Relaxed surfaces of TiMn3N4 (Pm-3m)

Miller indices refer to the conventional cell with roughly a = 4.2 Å. A slab's termination, or an adsorbate's site, needn't be the most stable one. Unless it was free, the lattice is the bulk crystal's, which may come from another functional.

A (100) slab (9 Mn, 12 N and 3 Ti atoms, net moment 9.8 μB), relaxed in RPBE with the first 12 atoms held:
24
Lattice="4.2069 0 0 0 4.2295 0 0 0 25.2738" pbc="T T F"
N 0 0 6.074
Mn 2.103 0 6.066
Mn 0 2.115 6.118
N 2.103 2.115 6.126
Ti 0 0 8.216
N 2.103 0 8.245
N 0 2.115 8.235
Mn 2.103 2.115 8.193
N 0 0 10.33
Mn 2.103 0 10.33
Mn 0 2.115 10.33
N 2.103 2.115 10.33
Ti 0 0 12.432
N 2.103 0 12.432
N 0 2.115 12.429
Mn 2.103 2.115 12.426
N 0 0 14.541
Mn 2.103 0 14.527
N 2.103 2.115 14.497
Mn 0 2.115 14.56
Ti 0 0 16.494
Mn 2.103 2.115 16.626
N 2.103 0 16.658
N 0 2.115 16.693

A (100) slab with H added as an adsorbate (1 H, 36 Mn, 48 N and 12 Ti atoms, net moment 40.8 μB), relaxed in RPBE with the first 48 atoms held:
97
Lattice="0 8.459 0 -8.4138 -4.2295 0 0 0 25.2738" pbc="T T F"
Mn -6.31 -2.115 6.134
N -4.207 -2.115 6.067
N -6.31 0 6.101
N -2.103 0 6.101
Mn -6.31 2.115 6.134
N -4.207 2.115 6.067
Mn -2.103 2.115 6.134
N 0 2.115 6.067
N -6.31 4.23 6.101
N -2.103 4.23 6.101
Mn -2.103 6.344 6.134
N 0 6.344 6.067
Ti -4.207 0 6.266
Ti 0 0 6.266
Ti -4.207 4.23 6.266
Ti 0 4.23 6.266
Mn -4.207 -2.115 8.201
Mn -6.31 0 8.233
N -4.207 0 8.221
Mn -2.103 0 8.233
N 0 0 8.221
Mn -4.207 2.115 8.201
Mn 0 2.115 8.201
Mn -6.31 4.23 8.233
N -4.207 4.23 8.221
Mn -2.103 4.23 8.233
N 0 4.23 8.221
Mn 0 6.344 8.201
N -6.31 -2.115 8.262
N -6.31 2.115 8.262
N -2.103 2.115 8.262
N -2.103 6.344 8.262
Mn -6.31 -2.115 10.33
N -4.207 -2.115 10.33
N -6.31 0 10.33
Ti -4.207 0 10.33
N -2.103 0 10.33
Ti 0 0 10.33
Mn -6.31 2.115 10.33
N -4.207 2.115 10.33
Mn -2.103 2.115 10.33
N 0 2.115 10.33
N -6.31 4.23 10.33
Ti -4.207 4.23 10.33
N -2.103 4.23 10.33
Ti 0 4.23 10.33
Mn -2.103 6.344 10.33
N 0 6.344 10.33
N -6.309 -2.114 12.45
Mn -4.207 -2.115 12.436
Mn -6.301 0 12.435
N -4.207 0 12.421
Mn -2.129 0 12.434
N 0 0 12.419
N -6.309 2.114 12.45
Mn -4.207 2.115 12.436
N -2.105 2.116 12.45
Mn 0 2.159 12.45
Mn -6.285 4.23 12.434
N -4.207 4.23 12.421
Mn -2.113 4.23 12.435
N 0 4.23 12.422
N -2.105 6.343 12.45
Mn 0 6.3 12.45
Ti 0 0 14.378
N -4.207 -2.115 14.526
N -6.312 0 14.526
Ti -4.198 0 14.533
N -2.085 0 14.538
N -4.207 2.115 14.526
N 0 2.096 14.544
N -6.329 4.23 14.538
Ti -4.216 4.23 14.533
N -2.102 4.23 14.526
Ti 0 4.229 14.539
N 0 6.363 14.544
Mn -6.312 -2.118 14.584
Mn -6.312 2.118 14.584
Mn -2.102 2.112 14.584
Mn -2.102 6.347 14.584
Mn -4.207 -2.115 16.649
Mn -4.207 2.115 16.649
N -6.309 -2.118 16.653
Mn -6.3 0 16.716
N -4.203 0 16.695
Mn -2.172 0 16.725
N -6.309 2.118 16.653
N -2.105 2.111 16.653
Mn 0 2.18 16.663
Mn -6.242 4.23 16.725
N -4.211 4.229 16.695
Mn -2.114 4.23 16.716
N 0 4.229 16.699
N -2.104 6.348 16.653
Mn 0 6.279 16.663
N 0 0 17.109
H 0 0 18.142

A (100) slab (36 Mn, 48 N and 12 Ti atoms, net moment 40.5 μB), relaxed in RPBE with the first 48 atoms held:
96
Lattice="0 8.459 0 -8.4138 -4.2295 0 0 0 25.2738" pbc="T T F"
Mn -6.31 -2.115 6.134
N -4.207 -2.115 6.067
N -6.31 0 6.101
N -2.103 0 6.101
Mn -6.31 2.115 6.134
N -4.207 2.115 6.067
Mn -2.103 2.115 6.134
N 0 2.115 6.067
N -6.31 4.23 6.101
N -2.103 4.23 6.101
Mn -2.103 6.344 6.134
N 0 6.344 6.067
Ti -4.207 0 6.266
Ti 0 0 6.266
Ti -4.207 4.23 6.266
Ti 0 4.23 6.266
Mn -4.207 -2.115 8.201
Mn -6.31 0 8.233
N -4.207 0 8.221
Mn -2.103 0 8.233
N 0 0 8.221
Mn -4.207 2.115 8.201
Mn 0 2.115 8.201
Mn -6.31 4.23 8.233
N -4.207 4.23 8.221
Mn -2.103 4.23 8.233
N 0 4.23 8.221
Mn 0 6.344 8.201
N -6.31 -2.115 8.262
N -6.31 2.115 8.262
N -2.103 2.115 8.262
N -2.103 6.344 8.262
Mn -6.31 -2.115 10.33
N -4.207 -2.115 10.33
N -6.31 0 10.33
Ti -4.207 0 10.33
N -2.103 0 10.33
Ti 0 0 10.33
Mn -6.31 2.115 10.33
N -4.207 2.115 10.33
Mn -2.103 2.115 10.33
N 0 2.115 10.33
N -6.31 4.23 10.33
Ti -4.207 4.23 10.33
N -2.103 4.23 10.33
Ti 0 4.23 10.33
Mn -2.103 6.344 10.33
N 0 6.344 10.33
N -6.31 -2.115 12.447
Mn -4.207 -2.115 12.437
Mn -6.31 0 12.428
N -4.207 0 12.422
Mn -2.103 0 12.428
N 0 0 12.421
N -6.31 2.115 12.447
Mn -4.207 2.115 12.437
N -2.103 2.115 12.447
Mn 0 2.114 12.438
Mn -6.311 4.23 12.428
N -4.207 4.23 12.422
Mn -2.103 4.23 12.428
N 0 4.23 12.422
N -2.103 6.344 12.447
Mn 0 6.345 12.438
N -4.207 -2.115 14.525
N -6.31 0 14.518
Ti -4.204 0 14.543
N -2.103 0 14.518
Ti 0 0 14.542
N -4.207 2.115 14.525
N 0 2.114 14.525
N -6.311 4.23 14.518
Ti -4.21 4.23 14.543
N -2.104 4.23 14.518
Ti 0 4.229 14.544
N 0 6.345 14.525
Mn -6.31 -2.113 14.574
Mn -6.31 2.113 14.574
Mn -2.103 2.116 14.574
Mn -2.103 6.343 14.574
N -6.31 -2.114 16.638
Mn -4.207 -2.115 16.642
N -6.31 2.114 16.638
Mn -4.207 2.115 16.642
N -2.103 2.115 16.638
Mn 0 2.115 16.642
N -2.103 6.344 16.638
Mn 0 6.344 16.642
Mn -6.31 0 16.713
N -4.208 0 16.684
Mn -2.102 0 16.714
N 0 0 16.685
Mn -6.311 4.23 16.714
N -4.206 4.229 16.684
Mn -2.104 4.23 16.713
N 0 4.229 16.684

A (100) slab with N added as an adsorbate (36 Mn, 49 N and 12 Ti atoms, net moment 40.8 μB), relaxed in RPBE with the first 48 atoms held:
97
Lattice="0 8.459 0 -8.4138 -4.2295 0 0 0 25.2738" pbc="T T F"
Mn -6.31 -2.115 6.134
N -4.207 -2.115 6.067
N -6.31 0 6.101
N -2.103 0 6.101
Mn -6.31 2.115 6.134
N -4.207 2.115 6.067
Mn -2.103 2.115 6.134
N 0 2.115 6.067
N -6.31 4.23 6.101
N -2.103 4.23 6.101
Mn -2.103 6.344 6.134
N 0 6.344 6.067
Ti -4.207 0 6.266
Ti 0 0 6.266
Ti -4.207 4.23 6.266
Ti 0 4.23 6.266
Mn -4.207 -2.115 8.201
Mn -6.31 0 8.233
N -4.207 0 8.221
Mn -2.103 0 8.233
N 0 0 8.221
Mn -4.207 2.115 8.201
Mn 0 2.115 8.201
Mn -6.31 4.23 8.233
N -4.207 4.23 8.221
Mn -2.103 4.23 8.233
N 0 4.23 8.221
Mn 0 6.344 8.201
N -6.31 -2.115 8.262
N -6.31 2.115 8.262
N -2.103 2.115 8.262
N -2.103 6.344 8.262
Mn -6.31 -2.115 10.33
N -4.207 -2.115 10.33
N -6.31 0 10.33
Ti -4.207 0 10.33
N -2.103 0 10.33
Ti 0 0 10.33
Mn -6.31 2.115 10.33
N -4.207 2.115 10.33
Mn -2.103 2.115 10.33
N 0 2.115 10.33
N -6.31 4.23 10.33
Ti -4.207 4.23 10.33
N -2.103 4.23 10.33
Ti 0 4.23 10.33
Mn -2.103 6.344 10.33
N 0 6.344 10.33
N -8.413 -4.226 12.439
Mn -8.408 -2.118 12.42
N -6.31 -2.115 12.374
Mn -4.213 -2.112 12.421
Mn -6.306 0.015 12.423
N -4.208 -0.004 12.439
Mn -2.104 0 12.44
N -6.31 2.114 12.45
Mn -4.201 2.1 12.434
N -2.106 2.112 12.45
Mn -6.314 4.215 12.423
N -4.206 4.223 12.428
Mn -2.103 4.229 12.432
N -0.001 4.236 12.428
N -2.101 6.347 12.45
Mn -0.006 6.359 12.435
Mn -6.31 -2.115 14.453
Ti -8.396 -0.014 14.543
N -2.103 0 14.539
N -8.411 2.13 14.522
N -4.209 2.099 14.522
Ti -4.224 4.242 14.543
N -2.103 4.229 14.513
Ti -8.372 -4.182 14.606
N -8.396 -2.104 14.562
N -6.315 -0.025 14.556
Ti -4.248 -0.048 14.605
Mn -6.31 2.115 14.569
Mn -2.117 2.106 14.595
N -6.305 4.254 14.555
N -4.223 6.333 14.561
Mn -2.089 6.353 14.595
N -4.166 4.18 16.639
N -0.042 4.278 16.639
N -8.38 -4.182 16.682
N -4.239 -0.048 16.682
Mn -2.104 0 16.749
Mn -8.395 2.143 16.667
N -6.31 2.114 16.684
Mn -4.225 2.085 16.667
N -2.133 2.11 16.667
Mn -0.104 2.185 16.721
Mn -2.104 4.229 16.724
Mn -4.103 6.274 16.72
N -2.074 6.349 16.667
Mn -6.378 0.093 16.808
Mn -6.242 4.135 16.81
N -5.867 -2.554 17.792
N -6.751 -1.676 17.791

A (100) slab with N added as an adsorbate (36 Mn, 49 N and 12 Ti atoms, net moment 38.1 μB), relaxed in RPBE with the first 48 atoms held:
97
Lattice="0 8.459 0 -8.4138 -4.2295 0 0 0 25.2738" pbc="T T F"
Mn -6.31 -2.115 6.134
N -4.207 -2.115 6.067
N -6.31 0 6.101
N -2.103 0 6.101
Mn -6.31 2.115 6.134
N -4.207 2.115 6.067
Mn -2.103 2.115 6.134
N 0 2.115 6.067
N -6.31 4.23 6.101
N -2.103 4.23 6.101
Mn -2.103 6.344 6.134
N 0 6.344 6.067
Ti -4.207 0 6.266
Ti 0 0 6.266
Ti -4.207 4.23 6.266
Ti 0 4.23 6.266
Mn -4.207 -2.115 8.201
Mn -6.31 0 8.233
N -4.207 0 8.221
Mn -2.103 0 8.233
N 0 0 8.221
Mn -4.207 2.115 8.201
Mn 0 2.115 8.201
Mn -6.31 4.23 8.233
N -4.207 4.23 8.221
Mn -2.103 4.23 8.233
N 0 4.23 8.221
Mn 0 6.344 8.201
N -6.31 -2.115 8.262
N -6.31 2.115 8.262
N -2.103 2.115 8.262
N -2.103 6.344 8.262
Mn -6.31 -2.115 10.33
N -4.207 -2.115 10.33
N -6.31 0 10.33
Ti -4.207 0 10.33
N -2.103 0 10.33
Ti 0 0 10.33
Mn -6.31 2.115 10.33
N -4.207 2.115 10.33
Mn -2.103 2.115 10.33
N 0 2.115 10.33
N -6.31 4.23 10.33
Ti -4.207 4.23 10.33
N -2.103 4.23 10.33
Ti 0 4.23 10.33
Mn -2.103 6.344 10.33
N 0 6.344 10.33
N -6.31 -2.113 12.446
Mn -4.207 -2.114 12.44
Mn -6.31 0 12.44
N -4.204 0 12.427
Mn -2.104 0 12.434
N -6.31 2.113 12.446
Mn -4.207 2.114 12.44
Mn 0 2.116 12.44
N -8.409 4.23 12.421
Mn -6.31 4.23 12.386
N -4.212 4.23 12.421
Mn -2.103 4.23 12.434
N -0.003 4.23 12.427
Mn 0 6.343 12.44
N -2.103 2.115 12.452
N -2.103 6.344 12.452
N -6.31 4.23 14.441
N -8.411 -2.114 14.531
N -4.21 -2.114 14.531
Ti -8.371 0 14.543
Ti -4.25 0 14.543
N -2.1 0 14.522
N -8.411 2.114 14.531
N -4.21 2.114 14.531
N -2.107 4.23 14.522
Mn -6.31 -2.17 14.597
N -6.31 0 14.55
Mn -2.103 2.115 14.584
Mn -6.31 2.17 14.597
Ti -8.369 4.23 14.573
Ti -4.251 4.23 14.573
Mn -2.103 6.344 14.584
N -6.31 -2.179 16.627
Mn -8.402 -2.119 16.628
Mn -4.219 -2.119 16.628
Mn -8.402 2.119 16.628
Mn -4.219 2.119 16.628
N -2.103 2.115 16.648
N -6.31 2.179 16.627
N -8.349 4.23 16.633
N -4.272 4.23 16.633
N -2.103 6.344 16.648
N -4.191 0 16.698
Mn -2.13 0 16.73
Mn -2.076 4.23 16.73
N -0.016 4.23 16.698
Mn -6.31 0 16.754
Mn -6.31 4.23 17.178
N -6.31 4.23 18.703

A (100) slab with N added as an adsorbate (36 Mn, 49 N and 12 Ti atoms, net moment 39.3 μB), relaxed in RPBE with the first 48 atoms held:
97
Lattice="0 8.459 0 -8.4138 -4.2295 0 0 0 25.2738" pbc="T T F"
N -6.31 -2.115 6.126
Mn -4.207 -2.115 6.118
Mn -6.31 0 6.066
N -4.207 0 6.074
Mn -2.103 0 6.066
N 0 0 6.074
N -6.31 2.115 6.126
Mn -4.207 2.115 6.118
N -2.103 2.115 6.126
Mn 0 2.115 6.118
Mn -6.31 4.23 6.066
N -4.207 4.23 6.074
Mn -2.103 4.23 6.066
N 0 4.23 6.074
N -2.103 6.344 6.126
Mn 0 6.344 6.118
Mn -6.31 -2.115 8.193
N -4.207 -2.115 8.235
N -6.31 0 8.245
Ti -4.207 0 8.216
N -2.103 0 8.245
Ti 0 0 8.216
Mn -6.31 2.115 8.193
N -4.207 2.115 8.235
Mn -2.103 2.115 8.193
N 0 2.115 8.235
N -6.31 4.23 8.245
Ti -4.207 4.23 8.216
N -2.103 4.23 8.245
Ti 0 4.23 8.216
Mn -2.103 6.344 8.193
N 0 6.344 8.235
N -6.31 -2.115 10.33
Mn -4.207 -2.115 10.33
Mn -6.31 0 10.33
N -4.207 0 10.33
Mn -2.103 0 10.33
N 0 0 10.33
N -6.31 2.115 10.33
Mn -4.207 2.115 10.33
N -2.103 2.115 10.33
Mn 0 2.115 10.33
Mn -6.31 4.23 10.33
N -4.207 4.23 10.33
Mn -2.103 4.23 10.33
N 0 4.23 10.33
N -2.103 6.344 10.33
Mn 0 6.344 10.33
Mn -6.315 -2.105 12.431
Ti -8.411 0.011 12.433
N -6.31 0 12.439
Ti -4.21 -0.012 12.432
N -2.104 -0.001 12.43
Ti -0.001 -0.001 12.421
N -8.411 2.121 12.443
Mn -6.306 2.105 12.429
N -4.207 2.114 12.441
Mn -2.104 2.115 12.429
N 0 2.116 12.441
N -6.31 4.23 12.392
Ti -4.205 4.232 12.42
N -2.103 4.231 12.429
N -4.21 6.338 12.443
Mn -2.103 6.345 12.429
Mn -6.311 4.231 14.447
N -6.318 -2.151 14.539
N -8.41 0.026 14.544
Mn -6.311 -0.001 14.538
N -4.211 -0.026 14.545
Mn -2.095 -0.012 14.517
N -2.104 2.115 14.486
N -6.303 2.152 14.538
Mn -2.11 4.243 14.516
N -2.103 6.345 14.499
Mn -4.206 2.122 14.557
Mn -0.002 2.107 14.557
Mn -8.393 2.16 14.569
N -8.39 4.238 14.586
N -4.231 4.222 14.585
Mn -4.227 6.3 14.569
Ti -8.398 0.039 16.491
Ti -4.223 -0.039 16.491
Ti -0.126 0.002 16.586
N -4.148 2.053 16.623
Mn -2.104 2.115 16.614
N -0.06 2.176 16.621
Ti -4.08 4.227 16.584
Mn -2.104 6.344 16.639
Mn -6.395 -2.087 16.708
N -6.31 0 16.668
N -2.115 -0.008 16.685
Mn -6.227 2.084 16.711
N -8.382 2.159 16.695
N -2.09 4.237 16.685
N -4.237 6.299 16.694
N -5.865 3.783 17.673
N -6.767 4.686 17.691

A (100) slab (36 Mn, 48 N and 12 Ti atoms, net moment 40.3 μB), relaxed in RPBE with the first 48 atoms held:
96
Lattice="0 8.459 0 -8.4138 -4.2295 0 0 0 25.2738" pbc="T T F"
N -6.31 -2.115 6.126
Mn -4.207 -2.115 6.118
Mn -6.31 0 6.066
N -4.207 0 6.074
Mn -2.103 0 6.066
N 0 0 6.074
N -6.31 2.115 6.126
Mn -4.207 2.115 6.118
N -2.103 2.115 6.126
Mn 0 2.115 6.118
Mn -6.31 4.23 6.066
N -4.207 4.23 6.074
Mn -2.103 4.23 6.066
N 0 4.23 6.074
N -2.103 6.344 6.126
Mn 0 6.344 6.118
Mn -6.31 -2.115 8.193
N -4.207 -2.115 8.235
N -6.31 0 8.245
Ti -4.207 0 8.216
N -2.103 0 8.245
Ti 0 0 8.216
Mn -6.31 2.115 8.193
N -4.207 2.115 8.235
Mn -2.103 2.115 8.193
N 0 2.115 8.235
N -6.31 4.23 8.245
Ti -4.207 4.23 8.216
N -2.103 4.23 8.245
Ti 0 4.23 8.216
Mn -2.103 6.344 8.193
N 0 6.344 8.235
N -6.31 -2.115 10.33
Mn -4.207 -2.115 10.33
Mn -6.31 0 10.33
N -4.207 0 10.33
Mn -2.103 0 10.33
N 0 0 10.33
N -6.31 2.115 10.33
Mn -4.207 2.115 10.33
N -2.103 2.115 10.33
Mn 0 2.115 10.33
Mn -6.31 4.23 10.33
N -4.207 4.23 10.33
Mn -2.103 4.23 10.33
N 0 4.23 10.33
N -2.103 6.344 10.33
Mn 0 6.344 10.33
Ti -8.412 -4.226 12.429
N -8.413 -2.112 12.431
Mn -6.309 -2.111 12.426
N -4.206 -2.112 12.431
Ti -8.412 0.003 12.428
N -6.309 0.003 12.433
Ti -4.206 0.004 12.428
N -2.102 0.003 12.434
N -8.412 2.118 12.431
Mn -6.309 2.118 12.426
N -4.206 2.118 12.431
Mn -2.102 2.118 12.427
N -6.309 4.233 12.435
Ti -4.206 4.233 12.429
N -2.102 4.233 12.434
Mn -2.102 6.348 12.427
N -8.411 -4.225 14.545
N -6.308 -2.111 14.502
N -8.411 0.005 14.545
Mn -6.308 0.005 14.533
N -4.205 0.005 14.545
Mn -2.102 0.005 14.533
N -6.308 2.12 14.502
N -2.101 2.119 14.502
Mn -6.308 4.234 14.532
N -4.205 4.234 14.545
Mn -2.101 4.234 14.533
N -2.101 6.349 14.502
Mn -8.411 -2.11 14.564
Mn -4.203 -2.11 14.564
Mn -8.411 2.12 14.564
Mn -4.203 2.12 14.564
Ti -8.41 -4.223 16.499
Ti -8.411 0.006 16.5
Ti -4.205 0.007 16.5
Ti -4.205 4.236 16.5
Mn -6.307 -2.108 16.641
Mn -6.307 2.12 16.641
Mn -2.1 2.121 16.64
Mn -2.1 6.351 16.64
N -8.411 -2.109 16.697
N -4.204 -2.109 16.697
N -6.307 0.006 16.67
N -2.1 0.006 16.668
N -8.411 2.121 16.697
N -4.204 2.121 16.698
N -6.308 4.236 16.668
N -2.101 4.235 16.668
